Relaxed surfaces of NiIn4MgAl4F30 (P-1)

Miller indices refer to the conventional cell with roughly a = 4.9 Å, b = 5.3 Å, c = 18.1 Å, alpha = 92.5°, beta = 97.8°, gamma = 90.0°. A slab's termination, or an adsorbate's site, needn't be the most stable one. Unless it was free, the lattice is the bulk crystal's, which may come from another functional.

A (11-1) slab (12 Al, 90 F, 12 In, 3 Mg and 3 Ni atoms), relaxed in r2SCAN+rVV10:
120
Lattice="7.2503 0 0 -2.2177 17.9667 0 0 0 24.8665" pbc="T T F"
F 1.914 10.495 7.13
F -1.063 14.622 7.211
F 0.024 0.899 7.322
F 1.456 3.423 7.262
F 4.687 6.234 7.671
F -0.274 11.493 8.109
F 4.565 2.41 8.167
F 5.235 9.089 8.205
F 1.904 12.898 8.166
F 3.735 15.118 8.151
F 6.507 4.363 8.348
F 1.413 5.729 8.271
F -1.427 16.77 8.427
F 1.61 16.821 8.407
F 2.225 0.915 8.526
F 3.014 8.03 8.451
Al 1.461 11.17 8.604
Al -1.796 14.914 8.713
In 1.765 14.856 8.741
Al 0.95 3.935 8.772
In 4.507 4.341 8.821
In 5.132 11.077 8.84
Ni 0.534 0.524 8.922
Mg 4.183 0.691 8.886
Al 4.639 7.501 8.967
F 4.949 13.11 8.998
In 1.121 7.542 9.054
F 6.075 0.168 9.329
F -0.868 7.153 9.323
F 0.798 9.538 9.253
F 3.164 10.855 9.27
F 0.322 2.259 9.422
F 2.619 3.781 9.459
F -0.13 14.597 9.47
F 4.054 6.096 9.922
F 1.12 11.797 10.308
F 4.97 15.316 10.394
F 0.561 4.664 10.458
F 1.06 0.066 10.594
F 4.52 8.394 10.562
F 2.321 14.805 10.712
F 3.863 1.052 10.797
F 5.096 3.735 10.768
F 5.767 10.813 10.761
F 1.795 7.208 10.941
F 3.672 11.914 11.772
F -1.332 13.142 11.818
F 6.115 1.194 11.93
F 1.495 2.445 11.913
F -0.267 8.317 11.932
F 1.972 9.526 11.929
F 0.3 15.707 11.932
F 2.563 16.993 11.975
F 3.133 4.73 12.061
F 5.408 5.915 12.188
Al 5.341 11.532 12.341
In 1.7 11.552 12.313
Mg 0.851 0.745 12.433
Ni 4.476 0.745 12.433
Al 4.791 4.215 12.441
In -1.646 15.127 12.397
Al 1.943 15.241 12.426
In 1.13 4.33 12.469
Al 1.393 7.924 12.526
In 5.034 7.904 12.553
F 1.326 13.541 12.679
F 3.601 14.727 12.805
F 2.836 0.296 12.937
F 4.17 2.464 12.891
F 6.434 3.749 12.935
F 4.762 9.93 12.938
F -0.249 11.14 12.935
F 0.815 6.315 13.049
F -2.012 17.012 12.953
F 3.061 7.543 13.095
F 4.939 12.249 13.926
F 5.088 0.438 14.07
F 0.967 8.644 14.105
F 1.638 15.722 14.098
F 4.412 4.652 14.154
F 0.641 1.424 14.272
F 2.214 11.062 14.305
F -1.077 14.792 14.408
F 1.764 4.141 14.472
F 5.614 7.66 14.559
F 2.68 13.361 14.944
F -0.386 4.859 15.397
F 4.114 15.675 15.408
F -0.838 17.197 15.445
F 2.876 1.321 15.538
F 0.352 12.304 15.543
F 3.57 8.601 15.597
F 5.935 9.919 15.614
In 5.613 11.915 15.813
Ni 1.167 0.966 15.945
F 1.785 6.347 15.869
Al 2.095 11.955 15.9
Mg 4.769 0.798 15.981
In 1.602 8.379 16.027
In 2.227 15.116 16.046
In 4.968 4.601 16.126
Al -1.466 15.522 16.095
Al 1.28 4.543 16.154
F 6.726 0.575 16.34
Al 5.273 8.287 16.262
F 0.911 2.687 16.439
F 3.72 11.426 16.415
F 5.124 2.635 16.46
F 0.227 15.093 16.519
F 5.321 13.728 16.595
F 2.999 4.338 16.715
F 4.83 6.559 16.701
F 1.499 10.367 16.662
F 2.169 17.046 16.699
F -0.243 7.964 16.758
F 2.047 13.223 17.195
F 1.677 0.59 17.545
F -1.972 16.034 17.605
F 0.547 4.834 17.656
F 4.82 8.961 17.736

A (1-10) slab (12 Al, 90 F, 12 In, 3 Mg and 3 Ni atoms), relaxed in r2SCAN+rVV10:
120
Lattice="7.2444 0 0 -2.2805 17.9717 0 0 0 24.8828" pbc="T T F"
F 4.836 10.071 7.215
F 2.802 0.308 7.333
F 4.354 2.882 7.272
F 0.926 6.494 7.279
F 1.63 14.051 7.315
F 6.736 1.518 8.127
F 1.851 3.005 8.22
F 3.87 12.244 8.241
F 3.339 5.044 8.287
F 5.768 6.55 8.293
F -0.037 8.677 8.344
F 2.435 10.137 8.258
F -0.866 13.841 8.293
F 4.768 16.008 8.309
F 0.458 16.067 8.467
F 2.593 17.443 8.457
Al 3.58 3.262 8.709
Al 4.186 10.505 8.708
Al 0.263 6.929 8.768
In 4.365 14.11 8.796
Al 0.861 14.265 8.813
In -0.065 3.317 8.878
In 3.855 6.874 8.945
In 0.546 10.526 8.942
Ni 0.907 17.754 8.925
Mg 4.521 17.779 8.903
F 1.093 12.458 9.226
F -1.393 11.037 9.333
F 1.488 0.079 9.409
F 3.659 1.462 9.397
F 5.244 3.71 9.434
F 0.447 5.208 9.403
F 1.936 7.408 9.403
F 4.386 8.798 9.352
F 2.52 14.66 9.526
F 2.974 3.649 10.41
F 3.591 10.901 10.423
F -0.351 7.274 10.488
F 0.213 14.458 10.49
F 1.305 17.141 10.579
F 6.325 0.015 10.791
F 0.256 2.595 10.796
F 0.93 9.823 10.826
F 4.785 13.714 10.78
F 4.222 6.218 10.855
F 5.233 2.541 11.942
F 1.9 6.184 11.942
F 3.287 8.363 11.903
F 5.843 9.794 11.904
F -0.013 11.938 11.86
F 2.623 1.249 11.982
F 6.555 4.702 12.003
F 2.554 13.456 11.952
F 3.852 15.788 11.977
F -1.206 16.989 11.955
Al -0.362 2.972 12.426
In 3.273 3.085 12.413
Al 0.265 10.247 12.431
In 3.891 10.293 12.417
Mg 0.774 17.446 12.441
Ni 4.396 17.446 12.441
In -0.062 6.628 12.466
Al 3.564 6.674 12.452
In 0.555 13.836 12.469
Al 4.191 13.949 12.457
F -0.023 1.133 12.906
F 1.275 3.464 12.93
F 1.928 10.737 12.941
F 4.518 12.219 12.88
F -1.404 14.38 12.941
F 1.206 15.672 12.901
F 2.754 17.903 12.928
F 3.842 4.983 13.022
F 5.23 7.127 12.978
F 0.541 8.558 12.98
F -0.393 10.703 14.027
F 6.289 3.206 14.103
F 2.899 7.098 14.057
F 3.573 14.326 14.087
F 4.748 16.906 14.092
F 0.243 17.752 14.304
F 3.616 2.463 14.393
F 4.179 9.647 14.395
F 0.238 6.02 14.46
F 0.854 13.272 14.473
F 1.309 2.261 15.357
F -1.415 13.211 15.449
F 5.221 5.884 15.55
F -0.557 8.123 15.531
F 1.893 9.513 15.48
F 3.382 11.712 15.48
F 0.17 15.458 15.486
F 2.341 16.842 15.474
F 2.736 4.463 15.657
In 3.283 6.395 15.94
In -0.026 10.047 15.938
In 3.894 13.604 16.005
Ni 0.642 17.139 15.957
Mg 4.271 17.114 15.98
Al 2.968 2.656 16.07
In 6.708 2.811 16.087
Al 3.566 9.991 16.115
Al -0.358 6.416 16.175
Al 0.249 13.659 16.174
F 3.37 0.854 16.416
F -1.045 17.45 16.426
F 3.866 8.243 16.539
F 6.305 0.913 16.574
F 4.695 3.08 16.589
F -0.041 4.677 16.642
F 1.394 6.784 16.625
F 5.306 10.371 16.59
F 0.49 11.877 16.596
F 1.978 13.916 16.663
F 4.337 15.403 16.755
F 1.027 16.613 17.55
F 2.199 2.87 17.568
F 2.903 10.426 17.604
F -0.525 14.039 17.611
F 6.238 6.85 17.667

A (02-1) slab (20 Al, 150 F, 20 In, 5 Mg and 5 Ni atoms), relaxed in r2SCAN+rVV10:
200
Lattice="4.92 0 0 0.0984 36.0433 0 0 0 27.1545" pbc="T T F"
F 4.355 11.011 6.516
F 1.46 7.635 6.846
F 4.103 3.621 6.868
F 1.689 14.962 6.865
F 4.895 32.526 6.854
F 1.301 28.824 6.956
F 1.474 22.381 7.12
F 4.124 19.804 7.411
F 1.367 0.694 7.567
F 4.142 26.203 7.672
F 4.468 16.627 7.899
Al 4.94 10.922 8.055
F 0.57 12.633 8.065
In 0.212 14.7 8.101
F 0.593 5.223 8.197
In 0.092 7.254 8.154
Al 4.9 3.542 8.314
F 4.32 9.203 8.255
In 0.17 21.463 8.27
F 4.337 23.6 8.259
In 0.08 28.165 8.305
F 4.282 30.247 8.286
Al 4.968 31.806 8.308
Mg 0.063 18.371 8.439
F 0.773 34.552 8.373
F 4.279 1.777 8.493
F 1.354 19.768 8.531
Ni 0.095 0.116 8.557
Al 0.136 25.096 8.715
F 1.283 26.466 8.721
F 1.56 10.386 8.754
F 1.502 3.046 9.035
F 1.587 31.66 9.06
F 3.294 6.664 9.162
F 3.39 14.216 9.153
F 3.618 35.501 9.294
F 1.656 17.454 9.462
F 3.452 21.138 9.546
F 1.487 24.264 9.521
F 3.349 28.028 9.523
F 4.088 11.289 9.559
F 4.118 32.526 9.629
F 4.054 3.953 9.795
F 1.041 7.555 9.979
F 1.088 14.897 9.971
F 0.851 0.44 10.085
F 3.935 18.392 10.111
F 1.056 28.924 10.072
F 1.084 21.779 10.216
F 4.179 25.461 10.19
In 2.47 10.617 10.643
F 1.919 12.608 10.628
F 1.82 5.294 10.824
Al 2.524 6.974 10.785
F 3.166 8.652 10.753
Al 2.56 14.313 10.76
In 2.423 3.331 10.92
F 3.199 16.105 10.896
In 2.536 32.075 10.949
F 1.909 33.967 10.861
F 3.138 1.465 11.036
Ni 2.512 17.78 10.984
Al 2.481 28.448 11.04
F 3.158 30.134 10.965
Mg 2.614 35.723 10.992
F 1.862 19.457 11.066
Al 2.548 21.265 11.059
F 3.238 22.948 11.237
In 2.492 24.834 11.264
F 1.821 26.787 11.257
F 4.037 13.689 11.543
F 3.986 6.334 11.623
F 0.788 9.961 11.644
F 0.736 2.671 11.935
F 1.1 17.169 11.857
F 3.948 20.666 11.98
F 3.947 27.938 11.965
F 0.804 31.643 12.006
F 4.22 35.143 12.031
F 0.79 24.295 12.303
F 1.76 7.249 12.4
F 3.491 10.897 12.431
F 1.793 14.476 12.364
F 3.345 18.075 12.52
F 1.687 21.57 12.631
F 1.665 28.908 12.596
F 3.52 32.493 12.74
F 1.555 36.021 12.715
F 3.433 3.546 12.757
F 3.483 25.252 13.048
F 0.754 11.935 13.222
F 4.296 8.615 13.318
Al 0.05 10.285 13.262
In 0.051 6.659 13.426
In 0.077 13.883 13.399
F 4.267 15.745 13.427
Al 0.024 2.98 13.539
F 0.682 4.668 13.465
F 4.298 1.175 13.567
Mg 4.965 17.469 13.577
Al 4.986 31.958 13.615
F 0.712 33.762 13.587
Ni 5.014 35.491 13.577
F 0.743 19.192 13.728
In 4.959 28.279 13.728
F 4.327 30.27 13.689
In 4.933 21.054 13.756
F 0.714 26.323 13.837
F 4.255 23.003 13.932
Al 4.96 24.653 13.892
F 1.527 9.685 14.107
F 1.49 2.445 14.415
F 1.576 31.392 14.398
F 3.553 34.96 14.439
F 3.323 13.368 14.524
F 3.345 6.03 14.559
F 1.665 16.863 14.634
F 1.519 24.04 14.724
F 3.217 20.462 14.791
F 3.25 27.688 14.754
F 4.22 10.643 14.851
F 4.206 3.295 15.149
F 0.888 35.838 15.124
F 1.063 7 15.19
F 1.062 14.271 15.174
F 4.274 32.266 15.22
F 3.91 17.769 15.298
F 4.222 24.977 15.51
F 1.024 28.604 15.532
F 0.973 21.249 15.612
F 3.189 8.151 15.898
In 2.518 10.103 15.891
F 1.772 11.989 15.917
Al 2.529 6.489 16.115
Al 2.462 13.673 16.096
F 3.147 15.481 16.088
F 1.872 33.473 16.118
In 2.474 2.863 16.206
F 1.852 4.803 16.19
Ni 2.498 17.158 16.171
In 2.587 31.607 16.234
Mg 2.494 35.258 16.163
F 3.101 0.971 16.294
F 1.81 18.833 16.259
F 3.19 29.644 16.33
Al 2.45 20.625 16.394
F 1.843 26.286 16.401
Al 2.486 27.964 16.37
F 3.091 22.33 16.526
In 2.54 24.321 16.511
F 3.925 13.159 16.939
F 0.83 9.477 16.964
F 1.075 16.546 17.044
F 3.954 6.014 17.083
F 4.158 34.497 17.07
F 3.922 20.04 17.183
F 3.968 27.382 17.175
F 0.956 30.985 17.359
F 0.892 2.412 17.525
F 1.661 6.91 17.631
F 3.523 10.673 17.634
F 1.558 13.8 17.608
F 0.922 23.649 17.595
F 3.354 17.484 17.693
F 1.49 35.48 17.86
F 1.62 20.722 18.002
F 1.716 28.274 17.993
F 3.423 3.278 18.094
F 3.507 31.891 18.12
F 3.727 8.472 18.434
Al 4.874 9.842 18.44
F 3.449 24.552 18.4
F 3.656 15.17 18.624
Ni 4.914 34.822 18.597
Mg 4.947 16.566 18.716
F 0.731 33.161 18.661
F 4.237 0.385 18.781
Al 0.042 3.131 18.846
In 4.93 6.772 18.85
Al 0.11 31.396 18.841
F 0.728 4.691 18.868
F 0.672 11.338 18.896
In 4.84 13.475 18.884
F 0.69 25.735 18.899
In 4.918 27.684 19
F 4.416 29.715 18.957
In 4.798 20.238 19.054
F 4.439 22.304 19.089
Al 0.07 24.016 19.1
F 0.542 18.31 19.255
F 0.868 8.735 19.482
F 3.642 34.244 19.587
F 0.886 15.134 19.743
F 3.536 12.557 20.034
F 3.709 6.113 20.198
F 0.115 2.411 20.301
F 3.321 19.976 20.289
F 3.55 27.303 20.308
F 0.906 31.317 20.286
F 0.655 23.927 20.638

A (001) slab (4 Al, 30 F, 4 In, 1 Mg and 1 Ni atoms), relaxed in r2SCAN+rVV10:
40
Lattice="4.92 0 0 -0.0043 5.3215 0 0 0 31.9969" pbc="T T F"
F 0.729 0.976 7.219
F 3.4 0.154 8.295
F 3.95 2.666 8.266
Al 4.88 1.138 8.702
In 2.439 3.832 8.997
F 1.342 2.16 9.383
F 0.742 4.912 9.36
F 4.182 1.325 10.419
F 3.17 3.981 10.897
F 1.663 0.375 12.032
F 0.977 3.31 12.017
In 4.864 1.52 12.367
Al 2.454 4.175 12.561
F 3.199 2.619 12.991
F 3.905 5.097 13.003
F 0.625 1.743 14.251
F 1.768 4.376 14.311
F 3.243 0.709 15.534
F 3.841 3.594 15.531
Mg 4.871 1.872 15.998
Ni 2.409 4.533 15.998
F 0.98 0.15 16.466
F 1.578 3.035 16.463
F 4.197 2.001 17.746
F 3.049 4.69 17.686
F 1.623 1.126 19.005
F 0.912 3.968 18.994
Al 2.364 4.89 19.436
In 4.878 2.224 19.63
F 3.845 0.434 19.979
F 3.159 3.369 19.965
F 1.647 5.085 21.1
F 0.639 2.419 21.578
F 3.479 1.584 22.614
F 4.075 4.153 22.637
In 2.378 5.234 23
Al 4.862 2.606 23.295
F 0.872 1.078 23.731
F 1.421 3.59 23.702
F 4.092 2.769 24.778

A (1-10) slab (20 Al, 150 F, 20 In, 5 Mg and 5 Ni atoms), relaxed in r2SCAN+rVV10 with the first 70 atoms held:
200
Lattice="7.2444 0 0 -2.2805 17.9717 0 0 0 32.0918" pbc="T T F"
F -0.018 1.138 12.921
F 5.259 7.132 12.942
F 0.567 8.558 12.94
F 1.901 10.753 12.921
F 4.443 12.215 12.942
F -1.445 14.365 12.945
F 1.156 15.682 12.921
F 2.732 17.894 12.869
F 1.329 3.424 12.976
F 3.923 4.971 12.966
F 6.34 3.336 14.078
F 2.984 7.028 14.108
F -0.362 10.64 14.086
F 3.51 14.282 14.083
F 4.67 16.855 14.094
F 3.658 2.376 14.404
F 0.285 6.018 14.401
F 4.183 9.63 14.379
F 0.827 13.322 14.409
F 0.217 17.775 14.393
F 1.368 2.293 15.542
F 2.725 4.443 15.545
F -0.644 8.1 15.547
F 1.909 9.526 15.545
F 3.244 11.688 15.521
F -1.406 13.234 15.512
F 6.011 0.976 15.566
F 5.266 5.905 15.566
F -0.059 15.52 15.567
F 2.155 16.736 15.618
Al 3.022 2.713 16.032
In 3.302 6.366 16.049
In -0.041 10.029 16.043
Al 3.578 9.989 16.036
In 3.843 13.594 16.023
Ni 0.49 17.184 16.046
Mg 4.113 17.184 16.046
In 6.663 2.801 16.069
Al -0.317 6.406 16.055
Al 0.239 13.683 16.06
F 3.32 0.875 16.525
F 1.353 6.869 16.546
F 3.905 8.295 16.544
F 5.24 10.491 16.526
F 0.537 11.952 16.546
F 1.893 14.102 16.55
F 4.494 15.419 16.525
F -1.174 17.631 16.474
F 4.667 3.161 16.58
F 0.017 4.708 16.571
F 2.434 3.073 17.683
F 6.322 6.765 17.713
F 2.977 10.377 17.691
F -0.396 14.019 17.687
F 0.764 16.592 17.698
F -0.248 2.114 18.009
F 3.623 5.756 18.005
F 0.277 9.367 17.983
F 4.166 13.059 18.014
F 3.555 17.512 17.998
F 4.706 2.03 19.147
F 6.063 4.181 19.15
F 5.247 9.264 19.15
F -0.662 11.425 19.125
F 1.932 12.971 19.116
F 2.105 0.713 19.171
F 1.36 5.642 19.17
F 2.694 7.837 19.152
F 3.279 15.258 19.171
F -1.751 16.473 19.223
F 0.941 6.539 7.232
F 4.818 10.073 7.212
F 2.817 0.326 7.339
F 4.365 2.877 7.289
F 1.579 14.025 7.271
F 6.744 1.519 8.133
F 1.865 3 8.238
F 3.849 12.251 8.234
F 3.348 5.041 8.302
F 5.764 6.576 8.252
F -0.044 8.699 8.312
F 2.417 10.15 8.256
F -0.887 13.831 8.267
F 4.775 16.003 8.342
F 0.46 16.073 8.436
F 2.599 17.439 8.464
Al 3.592 3.26 8.725
Al 0.264 6.948 8.719
Al 4.167 10.513 8.701
In 4.363 14.105 8.813
Al 0.839 14.269 8.772
In -0.051 3.309 8.9
In 3.857 6.885 8.93
In 0.525 10.541 8.932
Ni 0.911 17.753 8.927
Mg 4.524 17.781 8.911
F 1.066 12.473 9.238
F 0.451 5.224 9.342
F 5.83 11.05 9.33
F 1.494 0.075 9.411
F 3.668 1.454 9.417
F 5.258 3.706 9.45
F 1.934 7.419 9.377
F 4.37 8.812 9.358
F 2.496 14.656 9.485
F 2.992 3.64 10.426
F -0.346 7.287 10.442
F 3.571 10.915 10.418
F 0.168 14.49 10.445
F 1.292 17.125 10.581
F 6.365 0.024 10.793
F 0.308 2.585 10.808
F 4.227 6.252 10.842
F 0.888 9.86 10.824
F 4.759 13.677 10.795
F 5.275 2.546 11.947
F 6.642 4.697 11.933
F 3.267 8.358 11.94
F 5.819 9.796 11.934
F -0.078 11.945 11.903
F 2.512 13.474 11.916
F 2.631 1.247 12.015
F 1.931 6.171 11.959
F 3.846 15.783 11.966
F -1.198 16.984 12.018
Al -0.316 2.976 12.437
In 3.321 3.074 12.426
In -0.042 6.635 12.408
In 3.86 10.295 12.402
In 0.511 13.863 12.403
Al 3.589 6.667 12.469
Al 0.239 10.25 12.453
Al 4.145 13.943 12.467
Ni 4.39 17.443 12.457
Mg 0.771 17.45 12.45
Al 6.361 2.452 19.625
Al 3.022 6.145 19.639
Al -0.327 9.729 19.623
Mg 0.21 16.917 19.641
Ni 3.835 16.924 19.635
In 2.751 2.533 19.689
In -0.598 6.1 19.69
In 3.303 9.76 19.683
In -0.06 13.321 19.666
Al 3.577 13.42 19.655
F 6.66 0.612 20.126
F 1.331 10.225 20.133
F 5.23 13.85 20.145
F 0.63 15.149 20.076
F 2.179 17.383 20.074
F 0.749 2.921 20.176
F 3.34 4.451 20.188
F 4.686 6.599 20.158
F -0.006 8.038 20.151
F 3.864 11.698 20.158
F -0.966 10.144 21.249
F 5.746 2.719 21.296
F 2.373 6.536 21.268
F 2.953 13.81 21.284
F 4.141 16.372 21.299
F -0.311 17.242 21.511
F 3.093 1.905 21.647
F 3.607 9.109 21.65
F -0.309 5.48 21.674
F 0.269 12.755 21.666
F 0.765 1.74 22.607
F 5.248 12.69 22.642
F 6.136 7.583 22.733
F 1.328 8.977 22.715
F -0.407 14.942 22.675
F 1.767 16.32 22.681
F 4.676 5.345 22.762
F 2.81 11.171 22.75
F 2.195 3.922 22.854
In 2.736 5.854 23.16
In -0.596 9.511 23.161
In 3.312 13.087 23.191
Ni 0.069 16.615 23.165
Mg 3.702 16.586 23.181
Al 2.422 2.126 23.32
In 6.142 2.291 23.278
Al 6.339 5.883 23.39
Al 2.997 9.448 23.372
Al -0.331 13.136 23.367
F -1.618 16.928 23.628
F 2.801 0.323 23.656
F 5.731 0.392 23.75
F 4.149 2.564 23.825
F 0.845 6.245 23.836
F 3.305 7.697 23.779
F 4.741 9.82 23.839
F -0.087 11.354 23.79
F 6.657 4.144 23.858
F 1.396 13.396 23.854
F 3.761 14.877 23.959
F 1.682 2.37 24.821
F -1.104 13.519 24.803
F 0.445 16.069 24.753
F 5.687 6.322 24.879
F 2.32 9.857 24.86

A (11-1) slab (20 Al, 150 F, 20 In, 5 Mg and 5 Ni atoms), relaxed in r2SCAN+rVV10 with the first 70 atoms held:
200
Lattice="7.2503 0 0 -2.2177 17.9667 0 0 0 32.0716" pbc="T T F"
F 2.811 0.304 12.87
F 4.163 2.474 12.891
F 0.795 6.312 12.927
F 3.068 7.465 12.938
F 4.727 9.896 12.923
F -0.251 11.074 12.943
F 1.385 13.55 12.904
F 3.632 14.767 12.936
F 6.407 3.825 12.961
F -1.942 17.021 12.979
F 4.999 0.381 14.091
F 4.379 4.845 14.065
F 1.08 8.551 14.093
F 5.009 12.169 14.086
F 1.644 15.782 14.094
F 0.611 1.357 14.378
F 1.749 3.922 14.375
F 5.633 7.535 14.383
F 2.312 11.154 14.376
F -0.987 14.86 14.404
F 5.334 2.684 15.49
F -0.24 4.938 15.533
F 3.644 8.631 15.526
F 5.915 9.809 15.546
F 0.324 12.24 15.531
F 2.597 13.393 15.542
F 4.236 15.879 15.509
F 2.799 1.434 15.599
F 2.007 6.154 15.565
F -0.771 17.231 15.578
Ni 1.134 0.993 16.036
Mg 4.759 0.993 16.036
Al 1.422 4.491 16.025
In 5.018 4.584 16.04
In 1.691 8.146 16.033
Al 5.313 8.186 16.034
Al 1.988 11.767 16.037
In 5.61 11.807 16.039
In 2.283 15.369 16.032
Al -1.371 15.462 16.047
F 6.72 0.553 16.472
F 0.821 2.723 16.494
F 4.704 6.56 16.53
F -0.273 7.713 16.54
F 1.386 10.144 16.526
F 3.657 11.322 16.546
F 5.294 13.799 16.507
F 0.29 15.015 16.538
F 3.065 4.074 16.563
F 1.967 17.269 16.581
F 1.657 0.629 17.694
F 1.038 5.093 17.668
F 4.989 8.799 17.696
F 1.668 12.418 17.689
F -1.698 16.031 17.697
F 4.52 1.606 17.981
F 5.657 4.171 17.978
F 2.292 7.784 17.986
F -1.03 11.402 17.979
F 2.922 15.109 18.007
F 1.993 2.933 19.093
F 3.669 5.186 19.136
F 0.302 8.879 19.129
F 2.574 10.057 19.148
F 4.233 12.489 19.134
F -0.744 13.641 19.144
F 0.894 16.128 19.111
F 6.707 1.682 19.202
F 5.916 6.403 19.167
F 3.138 17.479 19.18
F 1.437 3.426 7.211
F 1.838 10.461 7.213
F -1.116 14.584 7.222
F 0.029 0.866 7.304
F 4.666 6.232 7.595
F 5.207 9.131 8.12
F 4.551 2.407 8.162
F 1.375 5.749 8.221
F -0.296 11.535 8.206
F 1.906 12.885 8.21
F 3.713 15.131 8.19
F 6.483 4.357 8.287
F 2.991 8.048 8.339
F -1.43 16.748 8.445
F 2.226 0.901 8.511
F 1.589 16.797 8.543
Al 0.929 3.946 8.715
Al 1.431 11.176 8.685
Al -1.816 14.897 8.728
In 4.498 4.345 8.802
In 1.771 14.828 8.825
Ni 0.534 0.515 8.911
Mg 4.179 0.693 8.895
Al 4.615 7.519 8.859
In 5.104 11.072 8.895
In 1.099 7.588 8.959
F 4.901 13.112 9.043
F 6.36 7.184 9.217
F 6.076 0.169 9.324
F 0.758 9.56 9.338
F 3.136 10.848 9.33
F 0.32 2.258 9.38
F 2.597 3.802 9.409
F -0.149 14.569 9.485
F 4.026 6.131 9.843
F 0.524 4.653 10.396
F 4.513 8.442 10.442
F 1.127 11.837 10.388
F 4.958 15.311 10.421
F 1.051 0.073 10.593
F 5.089 3.723 10.747
F 3.907 1.088 10.793
F 1.764 7.26 10.844
F 5.72 10.866 10.82
F 2.359 14.677 10.795
F 1.447 2.438 11.899
F -0.26 8.365 11.9
F 2 9.554 11.944
F 3.67 11.975 11.906
F -1.313 13.138 11.944
F 0.335 15.65 11.919
F 6.129 1.195 12.003
F 3.107 4.708 11.98
F 5.412 5.921 12.021
F 2.562 16.984 11.965
Mg 0.849 0.752 12.435
Ni 4.471 0.75 12.444
In 1.103 4.338 12.398
Al 4.77 4.253 12.412
In 5.023 7.9 12.416
In 1.692 11.561 12.401
In -1.627 15.135 12.398
Al 1.4 7.933 12.463
Al 5.329 11.523 12.455
Al 1.973 15.224 12.462
Mg 1.419 1.235 19.637
Ni 5.048 1.236 19.627
Al 5.328 4.729 19.61
Al 1.972 8.43 19.617
Al -1.349 12.02 19.609
In 1.677 4.818 19.674
In 5.609 8.392 19.671
In 2.278 12.053 19.656
In -1.052 15.615 19.674
Al 2.531 15.7 19.659
F 3.39 0.791 20.069
F 4.739 2.969 20.107
F 1.364 6.815 20.128
F 5.301 10.399 20.127
F 1.889 14.032 20.051
F 4.194 15.245 20.091
F -0.285 4.303 20.153
F 3.631 7.978 20.166
F 0.311 11.588 20.172
F -1.396 17.515 20.173
F 5.537 12.693 21.228
F 5.612 0.898 21.278
F 4.942 5.276 21.277
F 1.581 9.087 21.252
F 2.212 16.23 21.325
F 1.217 1.914 21.479
F 2.788 11.511 21.63
F 2.343 4.642 21.651
F 6.174 8.116 21.683
F -0.473 15.3 21.675
F 3.275 13.822 22.228
F 0.199 5.384 22.586
F 3.442 1.817 22.748
F 4.165 9.105 22.742
F -0.707 10.393 22.734
F 4.704 16.151 22.663
F -0.269 17.696 22.692
F 0.941 12.769 22.854
F 2.4 6.841 23.028
In -1.048 12.365 23.113
Mg 5.34 1.294 23.176
Ni 1.734 1.471 23.161
In 5.53 5.125 23.246
In 2.197 8.881 23.176
Al 2.686 12.434 23.213
Al 1.866 5.056 23.343
In 2.803 15.608 23.27
Al 5.87 8.777 23.386
Al -0.879 16.007 23.356
F 5.712 3.156 23.528
F 0.043 1.086 23.56
F 1.48 3.205 23.626
F 4.31 11.906 23.732
F 0.818 15.596 23.784
F 3.588 4.822 23.882
F 5.395 7.068 23.862
F 0.347 8.418 23.866
F -1.324 14.204 23.85
F 2.75 17.546 23.91
F 2.094 10.822 23.951
F 2.635 13.721 24.476
F 2.239 1.12 24.768
F 1.167 5.369 24.85
F 5.463 9.493 24.858
F -1.387 16.527 24.861
